Relaxed structures from a DFT study of Se on Rh's site at the coherent twin boundary on (111) in Rh (Fm-3m)

They can include metastable forms and reference structures, such as a clean host or a free molecule. Learned potentials proposed many of the starting structures, and made any amorphous part.

A guest at one site (Rh191Se), relaxed in r2SCAN:
192
Lattice="8.0634 -4.6554 0 0 9.3109 0 0 0 35.1183" pbc="T T T"
Rh 4.032 -2.328 -0.002
Rh 6.711 -2.313 -0.002
Se 0 0 -0.002
Rh 2.705 0 -0.002
Rh 5.376 0 -0.002
Rh 1.353 2.343 -0.002
Rh 4.032 2.328 -0.002
Rh 6.711 2.313 -0.002
Rh 0 4.655 -0.002
Rh 2.688 4.655 -0.002
Rh 5.358 4.655 -0.002
Rh 1.353 6.968 -0.002
Rh 5.38 -3.106 2.195
Rh 1.357 -0.783 2.221
Rh 4.036 -0.78 2.198
Rh 6.72 -0.77 2.198
Rh 2.683 1.549 2.195
Rh 5.37 1.55 2.198
Rh 0 1.566 2.221
Rh 1.343 3.885 2.198
Rh 4.027 3.876 2.198
Rh 6.707 3.872 2.221
Rh 0 6.212 2.195
Rh 2.693 6.205 2.198
Rh 6.72 -3.88 4.401
Rh 2.694 -1.556 4.405
Rh 5.379 -1.552 4.393
Rh 1.343 0.775 4.401
Rh 4.029 0.773 4.393
Rh 6.718 0.779 4.393
Rh 0 3.111 4.405
Rh 2.684 3.103 4.393
Rh 5.369 3.1 4.405
Rh 1.345 5.435 4.393
Rh 4.034 5.428 4.393
Rh 0 7.76 4.401
Rh 4.031 -2.327 6.578
Rh 6.718 -2.328 6.586
Rh 0 0 6.584
Rh 2.688 0.001 6.586
Rh 5.376 0 6.583
Rh 1.345 2.327 6.586
Rh 4.033 2.328 6.578
Rh 6.72 2.327 6.586
Rh 0 4.654 6.578
Rh 2.688 4.655 6.583
Rh 5.375 4.657 6.586
Rh 1.343 6.982 6.586
Rh 5.376 -3.104 8.78
Rh 1.344 -0.776 8.782
Rh 4.032 -0.776 8.783
Rh 6.72 -0.775 8.783
Rh 0 1.552 8.782
Rh 2.688 1.552 8.78
Rh 5.375 1.552 8.783
Rh 1.344 3.88 8.783
Rh 4.031 3.879 8.783
Rh 6.719 3.879 8.782
Rh 0 6.207 8.78
Rh 2.688 6.207 8.783
Rh 4.032 -2.328 10.981
Rh 6.72 -2.327 10.982
Rh 0 0 10.981
Rh 2.688 0 10.982
Rh 5.376 0 10.981
Rh 1.344 2.328 10.982
Rh 4.031 2.328 10.981
Rh 6.719 2.328 10.982
Rh 0 4.656 10.981
Rh 2.688 4.655 10.981
Rh 5.375 4.655 10.982
Rh 1.344 6.983 10.982
Rh 6.719 -3.879 13.167
Rh 2.688 -1.552 13.168
Rh 5.375 -1.552 13.167
Rh 1.344 0.776 13.167
Rh 4.032 0.776 13.167
Rh 6.719 0.776 13.167
Rh 0 3.103 13.168
Rh 2.688 3.104 13.167
Rh 5.376 3.104 13.168
Rh 1.344 5.431 13.167
Rh 4.031 5.431 13.167
Rh 0 7.759 13.167
Rh 5.376 -3.104 15.363
Rh 1.344 -0.776 15.362
Rh 4.032 -0.776 15.363
Rh 6.72 -0.776 15.363
Rh 0 1.552 15.362
Rh 2.688 1.552 15.363
Rh 5.375 1.552 15.363
Rh 1.343 3.88 15.363
Rh 4.032 3.879 15.363
Rh 6.72 3.88 15.362
Rh 0 6.208 15.363
Rh 2.688 6.208 15.363
Rh 4.032 -2.328 17.557
Rh 6.72 -2.328 17.557
Rh 0 0 17.557
Rh 2.688 0 17.557
Rh 5.376 0 17.557
Rh 1.344 2.328 17.557
Rh 4.032 2.328 17.557
Rh 6.72 2.328 17.557
Rh 0 4.655 17.557
Rh 2.688 4.655 17.557
Rh 5.376 4.655 17.557
Rh 1.344 6.983 17.557
Rh 6.72 -3.88 19.751
Rh 2.688 -1.552 19.751
Rh 5.375 -1.552 19.751
Rh 1.344 0.776 19.751
Rh 4.032 0.776 19.751
Rh 6.72 0.776 19.751
Rh 0 3.103 19.751
Rh 2.688 3.103 19.751
Rh 5.376 3.104 19.751
Rh 1.343 5.431 19.751
Rh 4.032 5.432 19.751
Rh 0 7.759 19.751
Rh 5.376 -3.104 21.946
Rh 1.344 -0.776 21.946
Rh 4.032 -0.776 21.946
Rh 6.719 -0.776 21.946
Rh 0 1.552 21.946
Rh 2.688 1.552 21.946
Rh 5.375 1.552 21.946
Rh 1.344 3.88 21.946
Rh 4.031 3.88 21.946
Rh 6.719 3.879 21.946
Rh 0 6.207 21.946
Rh 2.688 6.207 21.946
Rh 4.031 -2.328 24.133
Rh 6.719 -2.328 24.132
Rh 0 0 24.133
Rh 2.688 0 24.132
Rh 5.376 0 24.133
Rh 1.344 2.328 24.132
Rh 4.032 2.328 24.133
Rh 6.72 2.327 24.132
Rh 0 4.655 24.133
Rh 2.688 4.655 24.133
Rh 5.375 4.656 24.132
Rh 1.344 6.983 24.132
Rh 6.719 -3.879 26.331
Rh 2.688 -1.552 26.334
Rh 5.375 -1.552 26.331
Rh 1.344 0.776 26.331
Rh 4.032 0.776 26.331
Rh 6.72 0.775 26.331
Rh 0 3.104 26.334
Rh 2.688 3.104 26.331
Rh 5.376 3.104 26.334
Rh 1.344 5.431 26.331
Rh 4.031 5.432 26.331
Rh 0 7.759 26.331
Rh 4.033 -2.328 28.535
Rh 6.72 -2.327 28.528
Rh 0 0 28.53
Rh 2.688 -0.001 28.528
Rh 5.376 0 28.531
Rh 1.343 2.328 28.528
Rh 4.031 2.327 28.535
Rh 6.718 2.328 28.528
Rh 0 4.657 28.535
Rh 2.688 4.655 28.531
Rh 5.375 4.654 28.528
Rh 1.345 6.984 28.528
Rh 5.369 -3.1 30.709
Rh 1.343 -0.775 30.712
Rh 4.029 -0.773 30.721
Rh 6.718 -0.779 30.721
Rh 0 1.551 30.712
Rh 2.694 1.556 30.709
Rh 5.379 1.552 30.721
Rh 1.345 3.876 30.721
Rh 4.034 3.883 30.721
Rh 6.72 3.88 30.712
Rh 0 6.2 30.709
Rh 2.684 6.208 30.721
Rh 6.707 -3.872 32.893
Rh 2.683 -1.549 32.919
Rh 5.37 -1.55 32.916
Rh 1.357 0.783 32.893
Rh 4.036 0.78 32.916
Rh 6.72 0.77 32.916
Rh 0 3.099 32.919
Rh 2.693 3.106 32.916
Rh 5.38 3.106 32.919
Rh 1.343 5.425 32.916
Rh 4.027 5.435 32.916
Rh 0 7.744 32.893
